Relaxed surfaces of HfSeAs (Immm)

Miller indices refer to the conventional cell with roughly a = 3.7 Å, b = 12.8 Å, c = 5.2 Å. A slab's termination, or an adsorbate's site, needn't be the most stable one. Unless it was free, the lattice is the bulk crystal's, which may come from another functional.

A (011) slab (6 As, 6 Hf and 6 Se atoms), relaxed in r2SCAN+D4:
18
Lattice="3.6419 0 0 1.821 6.8533 0 0 0 27.3918" pbc="T T F"
Se 1.821 3.255 7.238
As 3.642 6.378 7.546
Hf 3.642 1.633 8.273
Hf 1.821 5.171 9.341
As 1.821 0.338 9.897
Se 3.642 3.392 10.265
Se 1.821 5.368 12.243
As 1.821 1.5 12.543
Hf 3.642 3.549 13.072
Hf 3.642 0.387 14.32
As 1.821 2.436 14.849
Se 3.642 5.421 15.149
Se 3.642 0.544 17.127
As 1.821 3.598 17.494
Hf 3.642 5.618 18.051
Hf 3.642 2.303 19.119
As 1.821 4.411 19.846
Se 1.821 0.682 20.154

A (001) slab (10 As, 10 Hf and 10 Se atoms), relaxed in r2SCAN+D4 with the first 8 atoms held:
30
Lattice="3.6419 0 0 0 12.6845 0 0 0 28.1162" pbc="T T F"
As 1.821 0 12.694
As 0 6.342 12.826
Hf 0 1.666 14.058
Se 1.821 3.667 14.058
Se 1.821 9.018 14.058
Hf 0 11.018 14.058
As 0 6.342 15.291
As 1.821 0 15.422
As 1.821 0 7.553
Se 1.821 3.659 8.662
Se 1.821 9.026 8.662
Hf 0 1.766 8.954
Hf 0 10.918 8.954
As 1.821 0 10.05
As 0 6.342 10.234
Hf 1.821 4.646 11.441
Hf 1.821 8.039 11.441
Se 0 2.653 11.47
Se 0 10.031 11.47
Se 0 2.653 16.647
Se 0 10.031 16.647
Hf 1.821 4.646 16.676
Hf 1.821 8.039 16.676
As 0 6.342 17.882
As 1.821 0 18.066
Hf 0 1.766 19.163
Hf 0 10.918 19.163
Se 1.821 3.659 19.455
Se 1.821 9.026 19.455
As 1.821 0 20.563
